Relaxed surfaces of TaOBr3 (C2/m)

Miller indices refer to the conventional cell with roughly a = 13.4 Å, b = 3.8 Å, c = 11.6 Å, beta = 120.0°. A slab's termination, or an adsorbate's site, needn't be the most stable one. Unless it was free, the lattice is the bulk crystal's, which may come from another functional.

A (20-1) slab (12 Br, 4 O and 4 Ta atoms), relaxed in r2SCAN+rVV10:
20
Lattice="3.8094 0 0 1.9047 10.173 0 0 0 26.4711" pbc="T T F"
Br 3.81 7.637 7.419
Br 1.905 0.967 8.176
Br 1.905 4.524 8.679
Ta 3.809 8.813 9.547
O 1.905 9.007 9.589
O 3.809 2.482 10.234
Ta 1.905 2.68 10.259
Br 3.81 6.941 11.095
Br 1.905 0.353 11.634
Br 1.905 3.888 12.369
Br 1.905 8.248 14.102
Br 3.809 1.61 14.838
Br 3.809 5.195 15.376
Ta 1.905 9.455 16.212
O 3.809 9.653 16.237
O 1.905 3.129 16.882
Ta 3.809 3.322 16.924
Br 1.905 7.612 17.792
Br 3.809 0.996 18.295
Br 3.809 4.498 19.052

A (001) slab (12 Br, 4 O and 4 Ta atoms), relaxed in r2SCAN+rVV10:
20
Lattice="3.8094 0 0 -1.9047 6.6915 0 0 0 32.9958" pbc="T T F"
Br 1.905 5.872 7.441
Br 0 2.757 8.468
Ta 0 0.539 9.457
O 1.905 0.48 9.652
Br 1.905 4.992 10.968
Br 0 1.699 11.898
O 0 6.21 13.215
Ta 1.905 6.152 13.407
Br 1.905 3.933 14.399
Br 0 0.823 15.419
Br 0 4.874 17.577
Br 1.905 1.764 18.597
Ta 0 6.236 19.588
O 1.905 6.179 19.781
Br 0 3.998 21.098
Br 1.905 0.704 22.028
O 1.905 5.217 23.344
Ta 0 5.158 23.539
Br 0 2.939 24.528
Br 0 6.516 25.554

A (40-1) slab (24 Br, 8 O and 8 Ta atoms), relaxed in r2SCAN+rVV10:
40
Lattice="3.8094 0 0 1.9047 20.7874 0 0 0 31.3934" pbc="T T F"
Br 3.809 5.737 7.569
Br 3.809 8.81 9.355
Ta 3.809 6.174 9.96
O 1.904 6.339 10.069
Br 1.905 15.481 10.604
Br 3.809 3.904 10.833
Br 3.809 12.062 10.877
O 1.904 9.654 11.769
Ta 3.809 9.835 11.847
Br 1.905 18.582 12.404
Br 3.809 7.198 12.458
Ta 1.905 15.942 12.992
O 3.809 16.111 13.091
Br 1.905 13.68 13.879
Br 3.809 1.036 14.008
Br 1.905 4.325 14.099
Br 3.809 10.371 14.219
O 3.809 19.391 14.825
Ta 1.905 19.568 14.914
Br 1.905 16.928 15.502
Br 1.905 7.442 15.892
Ta 1.905 4.801 16.48
O 3.809 4.978 16.569
Br 3.81 13.998 17.175
Br 1.905 20.044 17.295
Br 1.905 2.546 17.385
Br 1.905 10.689 17.515
O 3.809 8.258 18.302
Ta 1.905 8.428 18.401
Br 3.81 17.171 18.935
Br 1.905 5.787 18.989
Ta 3.81 14.535 19.547
O 1.905 14.715 19.624
Br 3.81 12.307 20.517
Br 3.81 20.466 20.56
Br 1.905 8.889 20.79
O 1.905 18.031 21.325
Ta 3.81 18.196 21.434
Br 3.81 15.56 22.038
Br 3.81 18.633 23.824

A (30-2) slab (30 Br, 10 O and 10 Ta atoms), relaxed in r2SCAN+rVV10:
50
Lattice="3.8094 0 0 0 31.8767 0 0 0 27.3872" pbc="T T F"
Br 0 3.703 7.594
Br 0 28.426 7.692
Br 0 0.125 7.786
O 1.905 2.004 9.519
Ta 0 2.205 9.508
Br 1.905 25.536 9.49
Br 1.905 18.334 9.574
Ta 0 29.972 9.568
O 1.905 30.171 9.578
Br 1.905 21.943 9.652
Br 0 0.174 11.294
Br 0 3.805 11.337
Ta 1.905 19.908 11.428
O 0 20.108 11.43
O 0 23.815 11.392
Ta 1.905 24.015 11.384
Br 0 28.409 11.429
Br 0 15.446 11.573
Br 0 11.864 11.954
Br 0 8.253 12.063
Br 1.905 21.98 13.161
Br 1.905 25.596 13.231
Br 1.905 18.364 13.301
O 1.905 13.843 13.569
Ta 0 14.038 13.553
Ta 0 9.921 13.835
O 1.905 10.116 13.819
Br 1.905 5.595 14.087
Br 1.905 1.979 14.226
Br 1.905 30.24 14.156
Br 0 15.706 15.324
Br 0 12.096 15.433
Br 0 8.513 15.814
O 0 0.144 15.996
O 0 3.851 15.957
Ta 1.905 4.051 15.959
Br 0 27.426 15.958
Ta 1.905 31.821 16.003
Br 0 20.154 16.05
Br 0 23.785 16.093
Br 1.905 2.016 17.735
Br 1.905 5.625 17.814
O 1.905 25.665 17.809
Ta 0 25.864 17.819
Ta 0 21.754 17.88
O 1.905 21.956 17.869
Br 1.905 30.3 17.897
Br 0 23.834 19.601
Br 0 27.41 19.695
Br 0 20.257 19.793

A (100) slab (18 Br, 6 O and 6 Ta atoms), relaxed in r2SCAN+rVV10:
30
Lattice="3.8094 0 0 0 11.617 0 0 0 34.2803" pbc="T T F"
Br 0 3.807 7.428
Ta 0 3.554 9.844
Br 0 1.131 10.046
O 1.905 3.687 9.993
Br 0 6.253 10.03
Br 0 3.799 12.533
Br 0 8.916 12.458
O 1.905 6.353 12.582
Ta 0 6.499 12.715
Br 1.905 0.541 13.289
Br 0 6.294 15.137
Ta 1.905 0.312 15.708
O 0 0.453 15.853
Br 1.905 3.012 15.885
Br 1.905 9.507 15.902
Br 1.905 0.534 18.395
O 0 3.092 18.427
Br 1.905 5.655 18.379
Ta 1.905 3.233 18.573
Br 0 8.869 19.143
Br 1.905 3.004 20.992
Ta 0 8.664 21.565
O 1.905 8.81 21.698
Br 0 11.363 21.748
Br 0 6.247 21.823
Br 0 2.415 24.234
Br 0 8.909 24.25
O 1.905 11.475 24.287
Ta 0 11.609 24.436
Br 0 11.355 26.853

A (10-2) slab (24 Br, 8 O and 8 Ta atoms), relaxed in r2SCAN+rVV10:
40
Lattice="3.8094 0 0 0 23.3755 0 0 0 31.4917" pbc="T T F"
Br 0 0.835 7.416
Ta 0 1.25 9.811
Br 0 3.678 9.863
O 1.905 1.12 9.965
Br 0 21.95 10.21
Br 1.905 6.963 10.349
Br 0 1.231 12.51
Ta 1.905 7.327 12.752
Br 1.905 9.755 12.822
O 1.905 22.064 12.759
O 0 7.188 12.901
Br 0 19.499 12.852
Ta 0 21.932 12.905
Br 1.905 4.65 13.145
Br 0 13.079 13.244
Br 0 22.329 15.3
Br 1.905 7.312 15.451
Ta 0 13.459 15.646
O 0 4.772 15.695
Br 0 15.888 15.701
Br 1.905 2.206 15.791
Ta 1.905 4.635 15.846
O 1.905 13.322 15.796
Br 0 10.782 16.041
Br 1.905 19.14 16.191
Br 1.905 5.015 18.247
Br 0 13.444 18.347
O 1.905 10.906 18.591
Ta 1.905 19.537 18.587
Br 1.905 21.97 18.639
Br 0 8.339 18.67
Ta 0 10.767 18.739
O 0 19.405 18.732
Br 1.905 16.863 18.981
Br 0 11.131 21.143
Br 1.905 19.519 21.282
O 0 16.974 21.526
Br 1.905 14.416 21.629
Ta 1.905 16.844 21.681
Br 1.905 17.259 24.075

A (10-1) slab (18 Br, 6 O and 6 Ta atoms), relaxed in r2SCAN+rVV10:
30
Lattice="3.8094 0 0 0 12.7114 0 0 0 31.6889" pbc="T T F"
Br 0 2.63 7.395
Br 0 12.063 8.855
Ta 0 1.914 9.717
O 1.905 1.73 9.799
Br 0 8.68 10.063
Br 0 4.061 10.856
Ta 0 10.807 11.243
O 1.905 10.994 11.18
Br 0 0.658 12.109
Br 1.905 6.734 12.798
Br 0 10.034 13.547
Br 1.905 3.4 14.202
Ta 1.905 5.949 15.097
O 0 5.761 15.168
Br 1.905 0.013 15.421
Br 1.905 8.08 16.268
O 0 2.332 16.521
Ta 1.905 2.143 16.592
Br 1.905 4.692 17.487
Br 0 10.769 18.142
Br 1.905 1.358 18.891
Br 0 7.434 19.58
Ta 0 9.996 20.446
O 1.905 9.809 20.509
Br 0 4.032 20.833
Br 0 12.124 21.626
O 1.905 6.363 21.89
Ta 0 6.178 21.972
Br 0 8.741 22.834
Br 0 5.462 24.294

A (20-3) slab (18 Br, 6 O and 6 Ta atoms), relaxed in r2SCAN+rVV10:
30
Lattice="3.8094 0 0 -1.9047 17.5847 0 0 0 30.0695" pbc="T T F"
Br 0 1.545 7.409
Ta 0 1.547 9.838
Br 1.904 16.43 9.784
O 1.904 1.393 9.97
Br -0.001 3.93 10.301
Br 1.905 7.095 11.306
Br 1.905 13.569 11.961
O 0 16.112 12.321
Ta 1.905 15.955 12.44
Br 0 1.071 12.498
Br 1.904 4.352 13.675
Ta 1.905 7.058 13.736
O 0 6.894 13.86
Br 1.904 9.443 14.199
Br 1.905 15.921 14.869
Br 0 12.606 15.201
Br 1.905 1.5 15.87
O 0 4.048 16.209
Ta 1.905 3.884 16.334
Br 1.905 6.59 16.395
Br 0 9.872 17.572
Ta 0 12.572 17.629
O 1.905 12.415 17.748
Br 0 14.958 18.108
Br 1.904 3.848 18.764
Br 0.001 7.013 19.768
O 1.905 9.55 20.1
Ta 0 9.396 20.232
Br 0 12.097 20.285
Br 0 9.397 22.661

A (201) slab (18 Br, 6 O and 6 Ta atoms), relaxed in r2SCAN+rVV10:
30
Lattice="3.8094 0 0 1.9047 15.9992 0 0 0 31.4524" pbc="T T F"
Br 3.811 0.769 7.406
Br 1.907 13.325 8.87
Ta 1.907 15.654 9.566
O 3.811 15.727 9.754
Br 3.812 2.092 10.734
Br 3.809 11.517 11.687
Br 1.907 14.877 12.151
O 1.907 1.233 13.138
Br 3.809 8.09 13.173
Ta 3.811 1.318 13.319
Ta 3.81 10.424 13.857
Br 3.811 3.656 13.983
O 1.905 10.501 14.046
Br 3.809 12.876 15.003
Br 3.812 0.223 15.488
Br 1.902 6.324 15.965
Br 3.81 9.67 16.45
O 1.905 12.045 17.407
Br 1.903 2.891 17.47
Ta 3.809 12.122 17.595
Ta 1.903 5.229 18.133
O 3.807 5.314 18.314
Br 3.809 14.456 18.279
Br 1.902 7.668 19.301
Br 3.81 11.029 19.765
Br 1.903 4.455 20.718
O 3.807 6.818 21.699
Ta 1.903 6.892 21.887
Br 1.903 9.221 22.582
Br 1.903 5.777 24.047

A (101) slab (24 Br, 8 O and 8 Ta atoms), relaxed in r2SCAN+rVV10:
40
Lattice="3.8094 0 0 0 21.5996 0 0 0 32.1342" pbc="T T F"
Br 0 20.73 7.414
Br 0 17.059 8.152
Ta 0 19.2 9.302
O 1.905 19.234 9.5
Br 1.905 14.724 10.57
Br 0 21.351 10.939
Br 1.905 11.076 11.367
Br 0 17.919 11.678
Ta 1.905 13.233 12.488
O 0 13.274 12.687
O 1.905 20.026 13.12
Ta 0 20.072 13.313
Br 0 8.735 13.74
Br 1.905 15.406 14.096
Br 0 0.627 14.439
Br 0 5.077 14.512
Br 1.905 11.975 14.879
Br 0 18.562 15.215
Ta 0 7.229 15.647
O 1.905 7.265 15.846
O 0 14.113 16.288
Ta 1.905 14.149 16.487
Br 1.905 2.817 16.919
Br 0 9.404 17.255
Br 1.905 16.301 17.622
Br 1.905 20.752 17.695
Br 0 5.973 18.038
Br 1.905 12.643 18.394
Ta 1.905 1.306 18.821
O 0 1.352 19.014
O 1.905 8.104 19.447
Ta 0 8.146 19.646
Br 1.905 3.46 20.456
Br 0 10.302 20.767
Br 1.905 0.027 21.195
Br 0 6.654 21.564
O 0 2.145 22.634
Ta 1.905 2.178 22.832
Br 1.905 4.319 23.982
Br 1.905 0.648 24.72
